Relaxed surfaces of SeTeBe2 (Pca21)

Miller indices refer to the conventional cell with roughly a = 6.6 Å, b = 7.6 Å, c = 12.5 Å. A slab's termination, or an adsorbate's site, needn't be the most stable one. Unless it was free, the lattice is the bulk crystal's, which may come from another functional.

A (010) slab (32 Be, 16 Se and 16 Te atoms), relaxed in r2SCAN+rVV10:
64
Lattice="6.5884 0 0 0 12.5044 0 0 0 27.8079" pbc="T T F"
Te 6.015 0.007 7.066
Se 1.569 3.126 7.147
Te 3.868 6.259 7.066
Se 1.725 9.379 7.147
Be 1.446 1.057 7.729
Be 3.407 4.041 7.659
Be 1.848 7.309 7.729
Be 6.475 10.293 7.659
Be 0.639 3.963 8.985
Be 2.656 10.215 8.985
Se 0.555 6.229 9.124
Se 2.739 12.481 9.124
Be 4.914 0.651 9.16
Te 4.958 3.085 9.156
Be 4.968 6.903 9.16
Te 4.924 9.338 9.156
Be 1.578 0.665 10.955
Se 3.867 6.225 11.026
Be 1.716 6.917 10.955
Se 6.015 12.477 11.026
Te 1.642 3.095 11.05
Te 1.652 9.347 11.05
Be 3.92 3.958 11.174
Be 5.962 10.21 11.174
Be 5.01 0.852 12.835
Be 4.873 7.104 12.835
Se 4.938 3.092 12.967
Te 0.532 6.226 12.956
Se 4.944 9.344 12.967
Te 2.762 12.479 12.956
Be 0.472 3.793 13.054
Be 2.822 10.046 13.054
Se 1.644 3.092 14.841
Be 3.766 3.793 14.753
Se 1.65 9.344 14.841
Be 6.116 10.046 14.753
Te 3.826 6.226 14.852
Te 6.057 12.479 14.852
Be 1.716 0.852 14.973
Be 1.579 7.104 14.973
Be 0.626 3.958 16.634
Be 2.668 10.21 16.634
Te 4.936 3.095 16.758
Se 0.573 6.225 16.782
Te 4.946 9.347 16.758
Se 2.721 12.477 16.782
Be 4.872 0.665 16.853
Be 5.01 6.917 16.853
Be 1.62 0.651 18.648
Be 1.674 6.903 18.648
Te 1.664 3.085 18.652
Se 3.849 6.229 18.684
Te 1.63 9.338 18.652
Se 6.033 12.481 18.684
Be 3.933 3.963 18.822
Be 5.95 10.215 18.822
Be 4.741 1.057 20.079
Be 0.113 4.041 20.149
Be 5.142 7.309 20.079
Be 3.181 10.293 20.149
Te 2.72 0.007 20.742
Se 4.863 3.126 20.661
Te 0.574 6.259 20.742
Se 5.02 9.379 20.661

A (320) slab (96 Be, 48 Se and 48 Te atoms), relaxed in r2SCAN+rVV10:
192
Lattice="12.5044 0 0 0 26.3832 0 0 0 24.0118" pbc="T T F"
Te 3.192 13.072 7.017
Te 9.322 13.201 7.025
Te 6.275 17.409 7.042
Te 3.135 19.625 6.963
Te 9.318 19.823 6.959
Te 6.276 24.132 6.99
Se 9.417 0.145 7.136
Te 0.031 8.818 7.111
Te 0.013 15.401 7.052
Se 0.045 2.215 7.236
Se 3.102 6.561 7.204
Se 9.406 6.699 7.208
Se 0.026 21.993 7.183
Se 3.037 26.314 7.151
Se 6.286 4.494 7.281
Se 6.29 10.981 7.334
Be 11.57 20.123 7.547
Be 5.13 26.131 7.548
Be 2.079 21.617 7.609
Be 8.505 24.647 7.577
Be 11.484 0.386 7.653
Be 2.099 1.771 7.706
Be 5.177 6.279 7.708
Be 11.581 13.344 7.692
Be 2.241 15.1 7.74
Be 8.509 17.749 7.704
Be 5.376 19.522 7.66
Be 8.342 4.914 7.755
Be 11.479 6.801 7.792
Be 2.26 8.435 7.835
Be 5.404 12.868 7.816
Be 8.35 11.233 7.876
Be 11.863 3.332 9.042
Be 2.296 5.595 9.038
Be 8.728 7.737 9.044
Be 2.328 11.987 9.043
Be 8.722 0.982 9.073
Te 6.283 1.127 9.078
Be 5.613 3.475 9.14
Be 5.412 9.988 9.102
Be 11.691 9.964 9.095
Be 8.553 14.329 9.072
Be 5.427 16.345 9.063
Be 11.681 16.364 9.129
Te 0.03 18.632 9.089
Be 2.47 18.616 9.107
Be 8.544 20.771 9.1
Se 6.281 20.862 9.128
Be 11.848 22.928 9.078
Be 5.623 23.032 9.094
Te 3.195 23.082 9.086
Te 9.416 23.062 9.084
Te 0.028 25.25 9.135
Be 2.443 25.416 9.101
Te 3.179 3.327 9.154
Te 9.426 3.314 9.153
Se 0.033 5.48 9.184
Te 6.289 7.745 9.182
Se 3.156 9.89 9.213
Se 9.433 9.878 9.214
Se 0.04 12.053 9.152
Se 6.289 14.284 9.224
Se 9.428 16.427 9.16
Se 3.169 16.453 9.161
Be 8.721 17.611 10.944
Be 5.405 19.823 10.931
Se 9.412 -0.002 11.016
Te 3.169 13.16 11.038
Te 9.424 13.171 11.043
Be 11.853 13.211 10.976
Se 0.034 15.348 10.978
Be 2.301 15.422 10.969
Te 6.282 17.556 10.996
Se 3.162 19.75 10.956
Se 9.414 19.757 10.951
Be 11.658 19.875 10.987
Be 2.308 21.831 10.988
Se 0.036 21.946 10.986
Se 6.285 24.177 10.979
Be 8.548 24.296 11.022
Be 5.412 26.258 11.003
Se 3.164 26.377 11.023
Te 0.028 2.202 11.104
Se 6.287 4.414 11.106
Be 11.847 6.463 11.132
Te 3.167 6.6 11.107
Te 9.421 6.612 11.11
Te 0.027 8.8 11.092
Be 8.724 10.847 11.133
Te 6.282 10.984 11.134
Be 5.593 13.312 11.144
Be 11.655 26.31 11.148
Be 2.468 2.143 11.187
Be 8.556 4.343 11.212
Be 5.596 6.556 11.215
Be 2.461 8.931 11.161
Be 8.72 1.128 12.824
Be 11.848 23.098 12.796
Be 2.304 25.311 12.8
Te 6.28 1.069 12.907
Be 5.403 3.344 12.863
Be 11.845 16.342 12.868
Te 0.03 18.67 12.878
Be 2.472 18.807 12.879
Be 8.714 20.723 12.851
Te 6.28 20.854 12.919
Te 3.168 23.042 12.902
Te 9.419 23.054 12.905
Be 5.595 23.191 12.88
Se 0.034 25.24 12.906
Se 3.159 3.272 12.996
Se 9.416 3.276 12.989
Be 11.664 3.396 13.008
Be 2.296 5.358 12.989
Se 0.033 5.477 13.033
Se 6.288 7.708 13.026
Be 8.56 7.823 13.024
Be 5.406 9.779 13.025
Te 0.03 12.098 13.016
Be 8.553 14.232 13.043
Se 6.286 14.306 13.034
Be 5.601 16.443 13.035
Te 3.172 16.483 12.969
Te 9.421 16.494 12.974
Be 11.657 9.831 13.081
Se 3.162 9.897 13.061
Se 9.415 9.903 13.056
Be 2.468 12.043 13.068
Se 0.037 15.37 14.787
Se 3.181 19.776 14.798
Se 9.408 19.763 14.799
Te 0.036 21.908 14.83
Se 6.285 24.174 14.828
Te 0.031 2.144 14.934
Be 2.47 2.289 14.939
Be 8.696 4.238 14.91
Te 6.28 4.404 14.877
Te 3.164 6.591 14.927
Te 9.447 6.572 14.926
Be 11.875 6.622 14.918
Be 5.596 6.725 14.934
Se 0.029 8.792 14.883
Be 2.292 8.883 14.912
Te 6.282 11.022 14.923
Be 8.722 11.037 14.905
Se 3.176 13.226 14.852
Se 9.421 13.2 14.85
Be 5.429 13.29 14.882
Be 11.679 13.309 14.948
Be 2.3 15.325 14.94
Se 6.292 17.601 14.86
Be 5.439 19.69 14.916
Be 11.665 19.666 14.91
Be 11.865 26.179 14.872
Te 3.174 26.34 14.859
Te 9.432 26.327 14.858
Be 8.581 17.666 14.969
Be 2.476 21.917 14.968
Be 8.548 24.059 14.974
Be 5.611 26.322 14.969
Be 2.098 18.42 16.136
Be 11.656 16.786 16.196
Be 8.513 21.219 16.177
Be 5.227 22.853 16.22
Be 8.351 1.499 16.306
Be 2.257 11.905 16.307
Be 8.493 14.554 16.272
Be 5.329 16.31 16.319
Be 11.429 23.375 16.304
Be 2.089 24.74 16.257
Be 5.231 2.885 16.359
Be 2.253 5.007 16.434
Be 8.331 8.037 16.403
Be 11.628 10.132 16.352
Be 11.383 3.523 16.464
Be 5.317 9.531 16.464
Se 0.038 18.673 16.678
Se 0.034 25.159 16.731
Se 6.297 1.056 16.776
Se 6.278 7.661 16.829
Se 3.154 22.955 16.804
Se 9.354 23.092 16.807
Se 3.165 3.126 16.876
Se 9.289 3.34 16.861
Te 6.283 20.836 16.901
Te 0.024 5.522 17.022
Te 9.387 10.028 17.049
Te 0.023 12.245 16.97
Te 6.266 14.253 16.96
Te 3.07 16.453 16.986
Te 9.444 16.582 16.994
Te 3.066 9.831 17.053

A (110) slab (48 Be, 24 Se and 24 Te atoms), relaxed in r2SCAN+rVV10:
96
Lattice="10.0726 0 0 0 12.5044 0 0 0 28.8209" pbc="T T F"
Te 9.691 12.492 6.951
Te 1.952 3.169 7.339
Te 1.803 9.312 7.331
Be 9.929 2.173 7.681
Be 1.528 11.568 7.946
Se 3.944 6.286 8.019
Be 2.011 5.378 8.151
Te 6.049 12.494 8.172
Be 3.596 8.359 8.507
Se 8.246 9.403 8.685
Se 8.289 3.126 8.789
Be 8.27 11.61 8.772
Be 6.288 2.158 8.937
Be 0.194 8.67 9.103
Se 0.344 6.307 9.232
Be 8.572 5.218 9.276
Be 2.645 2.295 9.526
Se 2.536 0.022 9.62
Be 4.639 5.408 9.919
Be 4.61 11.68 9.931
Se 4.692 3.144 10.047
Se 4.724 9.424 10.048
Be 6.912 8.772 10.267
Te 6.849 6.3 10.422
Se 9.01 0.007 10.82
Be 9.003 2.233 10.834
Be 1.046 11.838 11.184
Te 1.125 3.159 11.277
Be 0.982 5.588 11.327
Te 1.103 9.412 11.27
Te 3.278 6.275 11.734
Be 3.391 8.731 11.732
Te 5.402 0.012 12.103
Be 5.272 2.434 12.133
Te 7.561 3.16 12.55
Te 7.569 9.415 12.527
Be 7.7 11.839 12.524
Be 7.599 5.588 12.668
Se 9.71 6.281 12.984
Be 9.766 8.553 13.058
Te 1.811 0.024 13.376
Be 1.855 2.452 13.497
Se 3.97 3.154 13.798
Be 4.102 5.395 13.831
Se 3.979 9.413 13.792
Be 4.021 11.653 13.885
Se 6.127 6.279 14.229
Be 6.014 8.542 14.172
Se 8.307 0.026 14.592
Be 8.42 2.29 14.649
Be 0.34 5.401 14.936
Se 0.383 3.16 15.029
Se 0.392 9.406 15.022
Be 0.259 11.647 14.99
Be 2.506 8.705 15.324
Te 2.55 6.277 15.445
Se 4.724 0.029 15.837
Be 4.668 2.301 15.763
Be 6.835 11.84 16.153
Te 6.865 3.163 16.293
Be 6.734 5.586 16.297
Te 6.872 9.412 16.271
Te 9.032 6.264 16.718
Be 9.162 8.687 16.687
Te 1.084 0.023 17.087
Be 0.97 2.479 17.089
Te 3.236 9.411 17.544
Be 3.379 11.84 17.494
Te 3.258 3.159 17.551
Be 3.315 5.585 17.636
Se 5.424 6.259 18.001
Be 5.43 8.485 17.987
Te 7.585 0.048 18.399
Be 7.522 2.52 18.554
Se 9.71 3.172 18.773
Se 9.742 9.397 18.774
Be 9.824 5.428 18.89
Be 9.795 11.66 18.902
Se 1.826 6.274 19.201
Be 1.716 8.547 19.295
Be 5.862 11.47 19.545
Se 4.017 0.054 19.589
Be 4.167 2.418 19.718
Be 8.146 8.41 19.884
Be 6.163 5.358 20.049
Se 6.145 9.378 20.032
Se 6.188 3.151 20.136
Be 0.765 2.106 20.314
Te 8.384 6.242 20.649
Be 2.35 11.63 20.67
Se 0.418 0.034 20.802
Be 2.833 5.316 20.875
Be 4.505 8.425 21.14
Te 2.559 3.06 21.49
Te 2.41 9.421 21.482
Te 4.743 6.24 21.869

A (100) slab (32 Be, 16 Se and 16 Te atoms), relaxed in r2SCAN+rVV10:
64
Lattice="7.619 0 0 0 12.5044 0 0 0 26.4905" pbc="T T F"
Te 2.873 6.201 6.942
Se 6.656 6.209 7.178
Be 2.985 8.346 7.646
Be 6.563 8.178 7.766
Te 0.962 3.109 8.085
Be 4.841 5.334 8.132
Se 4.758 3.127 8.208
Be 0.876 5.511 8.223
Te 0.941 9.396 8.187
Se 4.792 9.372 8.286
Be 4.881 11.458 8.839
Be 0.839 11.644 8.786
Be 6.57 2.548 9.237
Te 2.89 0.095 9.352
Se 6.638 0.068 9.391
Be 2.96 2.652 9.354
Te 4.747 6.249 10.462
Se 0.96 6.262 10.485
Be 4.658 8.642 10.524
Be 1.052 8.474 10.616
Be 2.746 5.408 11.52
Se 2.858 3.17 11.579
Te 6.669 3.189 11.584
Be 6.768 5.604 11.644
Se 2.851 9.417 11.586
Te 6.668 9.409 11.619
Be 6.76 11.839 11.578
Be 2.765 11.664 11.665
Be 1.06 2.31 12.571
Se 0.96 0.041 12.658
Te 4.758 0.045 12.716
Be 4.659 2.49 12.73
Te 2.861 6.297 13.774
Se 6.659 6.294 13.832
Be 2.96 8.742 13.76
Be 6.56 8.562 13.919
Be 4.854 5.412 14.825
Be 0.851 11.856 14.846
Te 0.951 3.157 14.871
Se 4.768 3.165 14.905
Be 0.859 5.587 14.912
Te 0.95 9.441 14.906
Se 4.761 9.422 14.912
Be 4.873 11.66 14.97
Be 6.567 2.222 15.875
Se 6.659 0.009 16.005
Be 2.961 2.389 15.967
Te 2.872 12.502 16.028
Se 0.981 6.32 17.099
Te 4.729 6.347 17.139
Be 4.659 8.904 17.136
Be 1.049 8.801 17.254
Be 2.739 5.206 17.651
Be 6.78 5.392 17.705
Se 2.827 3.12 18.204
Te 6.678 3.144 18.303
Se 2.861 9.379 18.282
Be 6.743 11.763 18.267
Te 6.657 9.361 18.405
Be 2.778 11.586 18.358
Be 1.057 1.925 18.725
Be 4.634 2.094 18.844
Se 0.963 12.461 19.313
Te 4.746 12.454 19.548
